Relaxed structures from a DFT study of interstitial W in Al2O3 (R-3c)

They can include metastable forms and reference structures, such as a clean host or a free molecule. Learned potentials proposed many of the starting structures, and made any amorphous part.

A periodic cell (Al76O114W, charge +4), relaxed in HSE06:
191
Lattice="4.7529 10.9763 -4.3267 7.1293 -9.6043 -4.3267 -11.8822 -1.372 -4.3267" pbc="T T T"
O -0.723 -1.481 -11.898
O 1.645 0.11 -11.906
O -0.911 1.391 -11.883
Al 0.026 -0.023 -11.052
Al -0.008 -2.734 -10.573
Al 2.351 1.364 -10.596
Al -2.286 1.338 -10.545
O -4.037 1.422 -9.824
O -3.966 4.026 -9.825
O -1.656 -5.37 -9.747
O -3.827 -4.107 -9.727
O 0.924 -4.102 -9.746
O 3.109 -2.853 -9.744
O -1.652 -2.85 -9.73
O 0.732 -1.259 -9.738
O 5.485 -1.255 -9.74
O -4.023 -1.222 -9.73
O -1.445 -0.011 -9.719
O 3.302 0.013 -9.739
O 0.713 1.256 -9.746
O 5.489 1.283 -9.726
O 3.037 2.844 -9.735
O -1.675 2.874 -9.742
O 0.898 4.12 -9.735
O -1.684 5.36 -9.73
Al -4.737 -5.475 -8.892
Al -0.03 -5.456 -8.928
Al -2.368 -1.376 -8.883
Al 2.377 -1.356 -8.906
Al 7.132 -1.393 -8.892
Al 0.011 2.735 -8.894
Al 4.592 2.658 -8.873
Al -2.378 6.87 -8.883
Al -4.753 2.744 -8.6
Al -4.728 -8.207 -8.427
Al -2.392 -4.098 -8.412
Al 2.395 -4.057 -8.426
Al -4.781 -0.057 -8.372
Al 0.003 0.001 -8.41
Al 4.762 -0.034 -8.427
Al 9.515 -0.04 -8.409
Al -2.313 4.12 -8.372
Al 2.337 4.128 -8.409
Al -4.756 8.235 -8.41
O -0.936 -9.607 -7.572
O -3.108 -8.344 -7.584
O -5.471 -6.74 -7.582
O -0.747 -6.73 -7.585
O -3.3 -5.479 -7.573
O 1.424 -5.431 -7.602
O -5.48 -4.231 -7.556
O -0.739 -4.2 -7.58
O 4.05 -4.221 -7.585
O -3.113 -2.615 -7.573
O 1.654 -2.618 -7.572
O 6.41 -2.635 -7.573
O -5.688 -1.39 -7.566
O -0.93 -1.358 -7.567
O 3.833 -1.369 -7.584
O 8.581 -1.371 -7.556
O -3.121 -0.075 -7.592
O 1.649 -0.108 -7.58
O 6.404 -0.124 -7.582
O -0.729 1.49 -7.586
O 4.036 1.466 -7.556
O 1.455 2.739 -7.571
O 6.291 2.755 -7.603
O -0.705 4.002 -7.566
O 8.727 4.07 -7.603
O -7.866 5.621 -7.566
O -3.128 5.567 -7.592
O 1.651 5.602 -7.556
O -0.932 6.844 -7.573
O -5.679 6.856 -7.586
O -3.112 8.107 -7.567
O -5.464 1.46 -7.53
O 8.823 1.487 -7.532
O -3.285 2.77 -7.53
O -5.51 4.002 -7.53
O 4.005 3.964 -7.532
Al 2.376 -6.86 -7.299
Al -2.402 -6.863 -6.738
Al -7.064 -6.789 -6.744
Al -4.756 -2.75 -6.72
Al 0.005 -2.712 -6.741
Al 4.763 -2.72 -6.738
Al 9.502 -2.738 -6.72
Al 7.158 1.279 -6.745
Al -7.149 1.352 -6.724
Al -2.35 1.365 -6.724
Al 2.343 1.361 -6.725
Al -4.761 5.515 -6.724
Al 0.006 5.488 -6.72
Al 4.658 5.51 -6.744
Al -2.407 9.593 -6.741
Al 7.129 4.116 -6.626
Al 2.369 -9.726 -6.303
Al -0.103 -5.42 -6.303
Al 4.862 -5.433 -6.303
Al 2.382 -1.346 -6.269
Al -4.741 -5.474 -6.244
Al -7.135 -1.383 -6.247
Al -2.378 -1.382 -6.249
Al 7.135 -1.39 -6.244
Al 0.012 2.745 -6.247
Al 4.678 2.682 -6.218
Al -9.514 2.751 -6.249
Al -2.367 6.864 -6.249
Al 2.358 6.864 -6.244
Al 7.113 6.956 -6.218
Al -4.753 2.744 -6.143
O 5.626 4.157 -5.498
O 3.261 -8.362 -5.383
O 0.633 -6.875 -5.382
O 5.65 -6.863 -5.399
O -1.686 -5.594 -5.405
O 7.85 -5.598 -5.413
O 3.235 -5.342 -5.382
O -8.774 -3.99 -5.393
O -4.036 -4.005 -5.401
O 0.742 -4.023 -5.399
O 5.504 -3.975 -5.405
O -1.453 -2.751 -5.413
O -6.212 -2.749 -5.404
O 3.32 -2.68 -5.408
O -8.782 -1.48 -5.411
O -4.028 -1.492 -5.421
O 0.736 -1.494 -5.412
O 5.495 -1.466 -5.408
O -6.415 0.108 -5.419
O -1.649 0.106 -5.418
O 3.107 0.127 -5.42
O -8.59 1.375 -5.418
O -3.838 1.377 -5.366
O 0.919 1.367 -5.411
O 5.703 1.386 -5.415
O -6.394 2.636 -5.366
O -1.639 2.623 -5.419
O 3.089 2.629 -5.393
O -4.027 4.22 -5.366
O 0.734 4.227 -5.404
O -1.447 5.491 -5.421
O 3.329 5.467 -5.404
O 0.733 6.74 -5.401
O 5.477 6.717 -5.415
O 3.112 8.322 -5.408
O 0.934 9.569 -5.405
W 2.376 -6.86 -4.787
Al -2.396 -4.109 -4.565
Al -9.52 -0.007 -4.579
Al -4.767 -0.042 -4.602
Al 0.013 -0.008 -4.579
Al 4.739 -0.005 -4.568
Al -2.334 4.126 -4.602
Al 2.368 4.11 -4.556
Al 4.755 8.247 -4.568
Al 4.908 -8.328 -4.546
Al 2.382 -3.933 -4.546
Al -4.761 -2.766 -4.085
Al -0.035 -2.735 -4.101
Al 4.783 -2.716 -4.083
Al -2.335 1.327 -4.099
Al -7.19 1.359 -4.099
Al 2.376 1.369 -4.083
Al 0.023 5.493 -4.085
Al 4.717 5.541 -4.045
O 1.617 -5.453 -3.276
O -0.934 -4.112 -3.255
O -5.499 -1.284 -3.253
O -0.727 -1.263 -3.257
O -3.304 -0.025 -3.258
O 1.458 -0.002 -3.253
O -5.514 1.205 -3.276
O 4.031 1.259 -3.259
O -3.04 2.855 -3.275
O -0.892 4.112 -3.253
O 3.872 4.113 -3.266
O 3.806 -4.079 -3.205
O -3.111 -2.862 -3.246
O 1.627 -2.856 -3.23
O 4.02 -1.257 -3.244
O -0.718 1.249 -3.245
O 1.665 2.856 -3.241
O 1.668 5.376 -3.246
Al -2.362 -1.393 -2.411
Al 2.383 -1.338 -2.398
Al 0.024 2.724 -2.414
Al 0.02 -0.018 -1.942
O 0.932 -1.382 -1.093
O -1.605 -0.163 -1.082
O 0.714 1.481 -1.086

A periodic cell (Al76O114W, charge +2, net moment 2 μB), relaxed in HSE06:
191
Lattice="4.7529 10.9763 -4.3267 7.1293 -9.6043 -4.3267 -11.8822 -1.372 -4.3267" pbc="T T T"
O -0.731 -1.489 -11.9
O 1.646 0.069 -11.894
O -0.952 1.346 -11.898
Al -0.015 -0.011 -11.052
Al 0.013 -2.733 -10.581
Al 2.38 1.314 -10.558
Al -2.387 1.376 -10.579
O -3.819 -4.105 -9.752
O -1.554 -5.281 -9.728
O 0.951 -4.091 -9.736
O 3.114 -2.852 -9.728
O -1.647 -2.813 -9.739
O -4.026 -1.254 -9.739
O 0.729 -1.255 -9.733
O 5.481 -1.263 -9.734
O -1.452 0.015 -9.738
O 3.302 -0.016 -9.725
O -4.027 1.261 -9.742
O 0.73 1.265 -9.736
O 5.479 1.257 -9.74
O 3.092 2.819 -9.679
O -1.652 2.858 -9.74
O -3.835 4.116 -9.734
O 0.894 4.144 -9.679
O -1.666 5.38 -9.725
Al 0.128 -5.456 -8.892
Al -4.846 -5.394 -8.892
Al 2.376 -1.377 -8.885
Al 7.127 -1.365 -8.9
Al -2.38 -1.323 -8.899
Al -4.747 2.742 -8.9
Al -0.026 2.73 -8.879
Al 4.777 2.729 -8.879
Al -2.382 6.862 -8.885
W -2.377 -6.861 -8.654
Al -4.882 -8.265 -8.415
Al 2.416 -4.089 -8.408
Al -2.341 -3.989 -8.415
Al -4.749 -0.002 -8.422
Al 0.005 -0.005 -8.411
Al 4.754 -0.007 -8.407
Al 9.504 0.005 -8.422
Al -2.384 4.118 -8.407
Al -4.75 8.183 -8.408
Al 2.376 4.116 -8.223
O -0.935 -9.616 -7.554
O -3.2 -8.44 -7.579
O -0.598 -6.783 -7.579
O -5.484 -6.731 -7.554
O 1.493 -5.469 -7.567
O -3.333 -5.358 -7.578
O -5.517 -4.204 -7.567
O -0.712 -4.234 -7.554
O 4.04 -4.224 -7.569
O -3.112 -2.593 -7.571
O 1.654 -2.629 -7.568
O 6.402 -2.629 -7.567
O -5.678 -1.368 -7.573
O -0.92 -1.371 -7.574
O 3.831 -1.371 -7.565
O 8.579 -1.356 -7.582
O -3.103 -0.101 -7.579
O 1.65 -0.114 -7.573
O 6.399 -0.11 -7.573
O -5.465 1.48 -7.582
O -0.727 1.48 -7.573
O 4.033 1.481 -7.571
O 8.767 1.48 -7.579
O -3.296 2.744 -7.573
O 6.21 2.747 -7.573
O -5.479 4.002 -7.567
O -0.735 3.998 -7.571
O 8.775 4.005 -7.574
O -7.861 5.594 -7.571
O -3.104 5.599 -7.565
O -5.679 6.845 -7.569
O -0.925 6.86 -7.573
O -3.105 8.114 -7.568
O 1.448 2.731 -7.544
O 4.039 4.005 -7.544
O 1.64 5.611 -7.544
Al -7.149 -6.859 -6.721
Al 2.392 -6.867 -6.726
Al -4.756 -2.727 -6.726
Al 0.01 -2.728 -6.721
Al 4.751 -2.734 -6.728
Al 9.501 -2.686 -6.749
Al -7.078 1.346 -6.749
Al 2.385 1.346 -6.733
Al -2.379 1.37 -6.735
Al 7.131 1.371 -6.735
Al -4.744 5.484 -6.728
Al -0.027 5.493 -6.733
Al 4.77 5.509 -6.733
Al -2.369 9.587 -6.721
Al 2.377 -9.615 -6.252
Al -2.377 -6.86 -6.345
Al 4.735 -5.482 -6.255
Al -7.127 -1.39 -6.255
Al -2.368 -1.366 -6.252
Al 7.12 -1.355 -6.259
Al -4.735 2.743 -6.259
Al -4.806 -5.463 -6.231
Al 0.048 -5.456 -6.231
Al 2.376 -1.375 -6.246
Al -0.018 2.723 -6.247
Al 4.779 2.739 -6.247
Al -2.379 6.861 -6.246
Al 2.366 6.886 -6.247
Al 7.13 6.861 -6.246
O 3.088 -8.125 -5.411
O 0.914 -6.86 -5.409
O 5.635 -6.88 -5.413
O -1.612 -5.592 -5.352
O 3.098 -5.601 -5.407
O 7.726 -5.566 -5.402
O -8.781 -4.016 -5.401
O -4.023 -4.01 -5.409
O 0.738 -3.992 -5.399
O 5.442 -3.991 -5.409
O -6.206 -2.749 -5.407
O -1.453 -2.744 -5.413
O 3.288 -2.737 -5.401
O -8.772 -1.523 -5.409
O -4.015 -1.495 -5.411
O 0.728 -1.482 -5.407
O 5.48 -1.481 -5.406
O -6.366 0.088 -5.413
O -1.648 0.112 -5.415
O 3.107 0.111 -5.407
O -8.55 1.241 -5.401
O -3.826 1.369 -5.413
O 0.923 1.363 -5.409
O 5.676 1.372 -5.407
O -6.399 2.615 -5.426
O -1.651 2.629 -5.407
O 3.111 2.62 -5.436
O -4.024 4.227 -5.406
O 0.713 4.227 -5.436
O 5.486 4.234 -5.409
O -1.458 5.485 -5.407
O 3.303 5.501 -5.436
O 0.718 6.751 -5.409
O 5.479 6.752 -5.407
O 3.101 8.346 -5.407
O 0.921 9.603 -5.415
Al 2.376 4.116 -4.757
Al 4.711 -8.26 -4.572
Al -2.376 -4.087 -4.552
Al 2.379 -4.113 -4.558
Al -9.542 -0.128 -4.566
Al -4.71 -0.022 -4.572
Al -0.006 -0.005 -4.573
Al 4.759 0.002 -4.57
Al -2.378 4.108 -4.57
Al 4.746 8.237 -4.57
Al 2.377 -6.853 -4.084
Al -4.761 -2.747 -4.084
Al 0.005 -2.739 -4.081
Al 4.708 -2.723 -4.081
Al -7.038 1.277 -4.088
Al 2.375 1.343 -4.101
Al -2.381 1.369 -4.095
Al -0.026 5.503 -4.101
Al 4.778 5.502 -4.101
O -3.289 -0.008 -3.252
O -0.74 1.248 -3.255
O 1.611 2.847 -3.301
O 3.857 4.088 -3.301
O 1.659 5.413 -3.301
O 1.649 -5.374 -3.246
O -0.924 -4.108 -3.244
O 3.825 -4.113 -3.241
O -3.108 -2.855 -3.246
O 1.647 -2.857 -3.238
O -5.481 -1.263 -3.247
O -0.729 -1.263 -3.246
O 4.013 -1.249 -3.242
O 1.451 -0.001 -3.24
O -5.444 1.247 -3.245
O 4.022 1.266 -3.245
O -3.099 2.856 -3.247
O -0.916 4.116 -3.245
Al -2.377 -1.37 -2.408
Al 2.367 -1.379 -2.401
Al -0.049 2.711 -2.422
Al 2.376 4.116 -2.308
Al -0.011 -0.016 -1.932
O 0.918 -1.374 -1.08
O -1.655 -0.116 -1.086
O 0.71 1.49 -1.099

A periodic cell (Al76O114W, charge +1, net moment 1 μB), relaxed in HSE06:
191
Lattice="4.7529 10.9763 -4.3267 7.1293 -9.6043 -4.3267 -11.8822 -1.372 -4.3267" pbc="T T T"
O -0.742 -1.498 -11.901
O 1.588 0.078 -11.907
O -0.931 1.371 -11.9
Al -0.046 -0.021 -11.06
Al -0.003 -2.745 -10.578
Al 2.294 1.301 -10.591
Al -2.379 1.378 -10.572
O -1.65 -5.373 -9.741
O -3.831 -4.113 -9.735
O 0.921 -4.112 -9.74
O -1.651 -2.854 -9.738
O 3.098 -2.864 -9.734
O -4.026 -1.265 -9.734
O 0.718 -1.264 -9.734
O 5.477 -1.319 -9.733
O -1.472 -0.006 -9.741
O 3.299 -0.009 -9.723
O 5.581 1.111 -9.728
O 0.683 1.247 -9.738
O -4.022 1.255 -9.731
O 2.922 2.832 -9.737
O -1.656 2.858 -9.73
O -3.832 4.117 -9.733
O 0.869 4.145 -9.733
O -1.664 5.381 -9.732
Al -4.751 -5.48 -8.891
Al -0.003 -5.449 -8.893
Al -2.375 -1.375 -8.895
Al 2.367 -1.379 -8.893
Al 7.132 -1.386 -8.893
Al -4.731 2.749 -8.892
Al -0.017 2.745 -8.892
Al -2.384 6.857 -8.889
Al 4.78 2.778 -8.543
Al -4.772 -8.226 -8.421
Al -2.38 -4.103 -8.414
Al 2.384 -4.109 -8.414
Al -4.736 -0.018 -8.41
Al -0.006 0.004 -8.417
Al 4.754 -0.04 -8.414
Al 9.503 -0.009 -8.416
Al -2.376 4.116 -8.408
Al 2.333 4.138 -8.411
Al -4.764 8.215 -8.416
O -1.005 -9.772 -7.605
O -3.123 -8.358 -7.598
O -5.487 -6.741 -7.573
O -0.829 -6.6 -7.579
O -3.327 -5.461 -7.572
O 1.452 -5.48 -7.584
O -5.491 -4.217 -7.566
O -0.726 -4.17 -7.574
O 4.033 -4.224 -7.573
O -3.105 -2.626 -7.575
O 1.654 -2.625 -7.573
O 6.403 -2.634 -7.569
O -5.678 -1.378 -7.574
O -0.925 -1.357 -7.574
O 3.83 -1.377 -7.567
O 8.582 -1.376 -7.572
O -3.103 -0.112 -7.57
O 1.648 -0.106 -7.579
O 6.401 -0.116 -7.566
O -5.469 1.481 -7.596
O -0.73 1.485 -7.573
O 8.777 1.48 -7.574
O -3.297 2.741 -7.57
O 1.45 2.747 -7.568
O -5.478 4 -7.567
O -0.732 4.003 -7.568
O 8.794 4.011 -7.558
O -7.859 5.599 -7.57
O -3.109 5.584 -7.564
O 1.639 5.606 -7.562
O -5.681 6.852 -7.573
O -0.924 6.852 -7.574
O -3.114 8.081 -7.573
O 4.043 1.47 -7.526
O 6.242 2.776 -7.51
O 3.994 4.019 -7.516
Al -7.13 1.372 -6.895
Al -7.126 -6.853 -6.723
Al -2.479 -6.841 -6.734
Al 2.457 -6.79 -6.716
Al -4.75 -2.739 -6.733
Al 0.007 -2.704 -6.733
Al 4.754 -2.744 -6.729
Al 9.505 -2.737 -6.729
Al -2.371 1.368 -6.73
Al 2.358 1.367 -6.725
Al 7.15 1.356 -6.718
Al -4.759 5.485 -6.729
Al -0.006 5.487 -6.727
Al 4.758 5.516 -6.716
Al -2.347 9.518 -6.741
W -0.001 -8.233 -6.49
Al -7.136 -1.401 -6.264
Al -2.372 -1.372 -6.254
Al 2.381 -1.37 -6.251
Al 7.129 -1.38 -6.251
Al -4.736 2.748 -6.255
Al -0.007 2.747 -6.25
Al -9.528 2.76 -6.263
Al 2.478 -9.625 -6.246
Al -4.788 -5.46 -6.247
Al 4.798 -5.468 -6.247
Al -0.031 -5.402 -6.24
Al -2.385 6.82 -6.247
Al 2.372 6.854 -6.248
Al 7.136 6.864 -6.248
Al 4.752 2.743 -6.086
O -6.372 0.096 -5.464
O -8.62 1.339 -5.47
O -6.421 2.646 -5.454
O 3.121 -8.107 -5.382
O 5.682 -6.86 -5.407
O 1.004 -6.693 -5.375
O -1.668 -5.598 -5.384
O 3.163 -5.567 -5.4
O 7.857 -5.596 -5.406
O -8.782 -4.007 -5.407
O -4.029 -3.997 -5.407
O 0.736 -3.966 -5.408
O 5.494 -3.99 -5.406
O -6.213 -2.746 -5.406
O -1.454 -2.737 -5.406
O 3.303 -2.736 -5.407
O -8.788 -1.492 -5.421
O -4.017 -1.49 -5.418
O 0.731 -1.468 -5.416
O 5.481 -1.484 -5.411
O -1.646 0.112 -5.413
O 3.1 0.115 -5.413
O -3.828 1.368 -5.412
O 0.919 1.375 -5.411
O 5.68 1.362 -5.384
O -1.647 2.63 -5.408
O 3.091 2.634 -5.385
O -4.026 4.221 -5.402
O 0.725 4.228 -5.41
O 5.486 4.237 -5.38
O -1.453 5.473 -5.406
O 3.3 5.494 -5.406
O 0.728 6.741 -5.405
O 5.484 6.749 -5.405
O 3.113 8.332 -5.414
O 0.949 9.577 -5.408
Al 4.77 -8.239 -4.56
Al -2.38 -4.102 -4.561
Al 2.386 -4.099 -4.565
Al -9.561 -0.035 -4.579
Al -4.711 -0.023 -4.57
Al -0.002 0 -4.572
Al 4.747 -0.022 -4.571
Al -2.371 4.112 -4.564
Al 2.358 4.133 -4.57
Al 4.751 8.233 -4.568
Al -7.158 1.337 -4.438
Al 2.43 -6.826 -4.075
Al -4.75 -2.759 -4.093
Al 0.006 -2.741 -4.091
Al 4.754 -2.746 -4.086
Al -2.361 1.371 -4.088
Al 2.353 1.366 -4.088
Al -0.003 5.49 -4.086
Al 4.758 5.51 -4.082
O -5.463 -1.262 -3.269
O 4.018 1.25 -3.273
O -0.722 1.257 -3.251
O 3.824 4.126 -3.27
O 1.657 -5.369 -3.233
O -0.917 -4.115 -3.248
O 3.834 -4.111 -3.24
O -3.101 -2.864 -3.246
O 1.651 -2.854 -3.246
O -0.714 -1.265 -3.249
O 4.02 -1.262 -3.248
O -3.247 -0.03 -3.248
O 1.454 -0.002 -3.248
O -5.3 1.283 -3.243
O -3.061 2.868 -3.242
O 1.644 2.861 -3.25
O -0.906 4.122 -3.24
O 1.649 5.38 -3.246
Al -2.343 -1.401 -2.407
Al 2.368 -1.376 -2.405
Al 0.001 2.738 -2.408
Al -0.004 -0.008 -1.931
O 0.917 -1.378 -1.087
O -1.644 -0.12 -1.08
O 0.71 1.477 -1.096

A periodic cell (Al76O114W, charge +2, net moment 2 μB), relaxed in DD-r2SCAN (32.2% exact exchange):
191
Lattice="4.7188 10.8976 -4.2966 7.0782 -9.5354 -4.2966 -11.797 -1.3622 -4.2966" pbc="T T T"
O -0.725 -1.478 -11.817
O 1.634 0.068 -11.812
O -0.945 1.336 -11.815
Al -0.014 -0.012 -10.974
Al 0.013 -2.713 -10.509
Al 2.361 1.306 -10.484
Al -2.37 1.366 -10.505
O -1.542 -5.246 -9.671
O -3.791 -4.078 -9.681
O 0.944 -4.06 -9.668
O -1.635 -2.793 -9.671
O 3.092 -2.831 -9.661
O 5.443 -1.254 -9.666
O -3.997 -1.246 -9.671
O 0.725 -1.247 -9.666
O -1.442 0.015 -9.669
O 3.278 -0.015 -9.659
O 5.44 1.249 -9.673
O -3.998 1.252 -9.673
O 0.725 1.256 -9.666
O -1.638 2.837 -9.673
O -3.808 4.086 -9.666
O -1.653 5.342 -9.659
O 3.07 2.8 -9.611
O 0.889 4.114 -9.611
Al -4.814 -5.357 -8.83
Al 0.126 -5.413 -8.83
Al 2.359 -1.367 -8.823
Al 7.076 -1.355 -8.836
Al -2.363 -1.314 -8.835
Al -4.712 2.722 -8.836
Al -0.025 2.711 -8.816
Al 4.742 2.709 -8.816
Al -2.364 6.812 -8.823
W -2.36 -6.811 -8.593
Al -4.846 -8.21 -8.356
Al 2.399 -4.06 -8.35
Al -2.328 -3.959 -8.356
Al -4.715 -0.002 -8.363
Al 0.005 -0.005 -8.352
Al 9.437 0.004 -8.363
Al -4.716 8.125 -8.35
Al 4.72 -0.007 -8.35
Al -2.367 4.088 -8.35
Al 2.359 4.086 -8.171
O -0.928 -9.544 -7.505
O -3.178 -8.376 -7.515
O -5.442 -6.684 -7.505
O -0.595 -6.737 -7.515
O 1.482 -5.43 -7.515
O -3.306 -5.32 -7.515
O -5.477 -4.174 -7.515
O -0.709 -4.205 -7.505
O 4.01 -4.193 -7.517
O -3.09 -2.575 -7.518
O 1.641 -2.611 -7.515
O 6.356 -2.612 -7.513
O -5.636 -1.358 -7.52
O -0.913 -1.361 -7.521
O 3.804 -1.361 -7.513
O 8.518 -1.347 -7.527
O -3.081 -0.099 -7.525
O 1.638 -0.113 -7.52
O 6.353 -0.109 -7.52
O -5.427 1.469 -7.527
O -0.723 1.469 -7.52
O 4.004 1.47 -7.518
O 8.704 1.468 -7.525
O -3.271 2.725 -7.52
O 1.439 2.712 -7.491
O 6.167 2.726 -7.52
O -5.441 3.974 -7.513
O -0.73 3.97 -7.518
O 4.009 3.976 -7.491
O 8.712 3.977 -7.521
O -7.804 5.555 -7.52
O -3.082 5.559 -7.513
O 1.629 5.57 -7.491
O -5.637 6.796 -7.517
O -0.917 6.811 -7.52
O -3.082 8.057 -7.515
Al -7.096 -6.81 -6.674
Al 2.376 -6.817 -6.677
Al -4.722 -2.707 -6.677
Al 0.009 -2.71 -6.674
Al 4.716 -2.714 -6.681
Al 9.435 -2.669 -6.702
Al -7.03 1.336 -6.702
Al 2.368 1.337 -6.685
Al -2.362 1.361 -6.686
Al 7.079 1.361 -6.686
Al -4.709 5.445 -6.681
Al -0.026 5.453 -6.685
Al 4.735 5.469 -6.685
Al -2.352 9.519 -6.674
Al -2.36 -6.811 -6.305
Al 2.361 -9.546 -6.209
Al -4.768 -5.423 -6.187
Al 0.047 -5.42 -6.187
Al 4.701 -5.443 -6.212
Al -7.076 -1.38 -6.212
Al -2.352 -1.356 -6.209
Al 2.359 -1.365 -6.203
Al 7.07 -1.347 -6.215
Al -4.702 2.723 -6.215
Al -0.018 2.704 -6.204
Al 4.744 2.719 -6.204
Al -2.362 6.812 -6.203
Al 2.35 6.836 -6.204
Al 7.08 6.812 -6.203
O 3.067 -8.067 -5.372
O 0.909 -6.811 -5.369
O 5.595 -6.83 -5.374
O 3.076 -5.56 -5.369
O 7.673 -5.523 -5.374
O -8.717 -3.988 -5.364
O -3.994 -3.98 -5.369
O 0.733 -3.965 -5.362
O 5.403 -3.964 -5.371
O -6.162 -2.729 -5.369
O -1.443 -2.725 -5.376
O 3.264 -2.717 -5.364
O -8.708 -1.512 -5.371
O -3.986 -1.483 -5.372
O 0.723 -1.471 -5.369
O 5.441 -1.471 -5.369
O -6.321 0.087 -5.374
O -1.636 0.111 -5.377
O 3.085 0.109 -5.37
O -8.492 1.233 -5.374
O -3.8 1.359 -5.374
O 0.915 1.354 -5.371
O 5.635 1.362 -5.369
O -6.356 2.597 -5.385
O -1.639 2.611 -5.369
O 3.089 2.602 -5.398
O -3.995 4.196 -5.369
O 0.709 4.196 -5.398
O 5.447 4.202 -5.371
O -1.449 5.447 -5.37
O 3.279 5.461 -5.398
O 0.714 6.703 -5.371
O 5.441 6.704 -5.37
O 3.08 8.286 -5.369
O 0.914 9.534 -5.377
O -1.601 -5.552 -5.315
Al 2.359 4.086 -4.718
Al 4.678 -8.201 -4.539
Al -2.359 -4.058 -4.519
Al 2.362 -4.084 -4.526
Al -9.47 -0.128 -4.533
Al -4.676 -0.021 -4.539
Al -0.006 -0.005 -4.539
Al 4.725 0.002 -4.537
Al -2.361 4.08 -4.537
Al 4.713 8.177 -4.537
Al 2.36 -6.804 -4.055
Al -4.726 -2.727 -4.055
Al 0.005 -2.72 -4.053
Al 4.675 -2.703 -4.054
Al -6.984 1.27 -4.06
Al 2.358 1.334 -4.074
Al -2.363 1.359 -4.066
Al -0.025 5.463 -4.074
Al 4.743 5.462 -4.074
O 1.6 2.827 -3.278
O 3.829 4.059 -3.278
O 1.648 5.373 -3.278
O 1.638 -5.336 -3.223
O -0.916 -4.078 -3.222
O 3.799 -4.084 -3.219
O -3.086 -2.834 -3.223
O 1.635 -2.836 -3.216
O -5.442 -1.254 -3.224
O -0.724 -1.254 -3.223
O 3.985 -1.242 -3.22
O -3.265 -0.007 -3.229
O 1.442 0 -3.217
O -5.404 1.239 -3.221
O -0.734 1.24 -3.231
O 3.993 1.256 -3.224
O -3.077 2.835 -3.223
O -0.91 4.086 -3.224
Al -2.36 -1.36 -2.389
Al 2.351 -1.369 -2.384
Al -0.048 2.695 -2.405
Al 2.359 4.086 -2.288
Al -0.01 -0.015 -1.919
O 0.912 -1.364 -1.072
O -1.642 -0.114 -1.077
O 0.708 1.48 -1.088
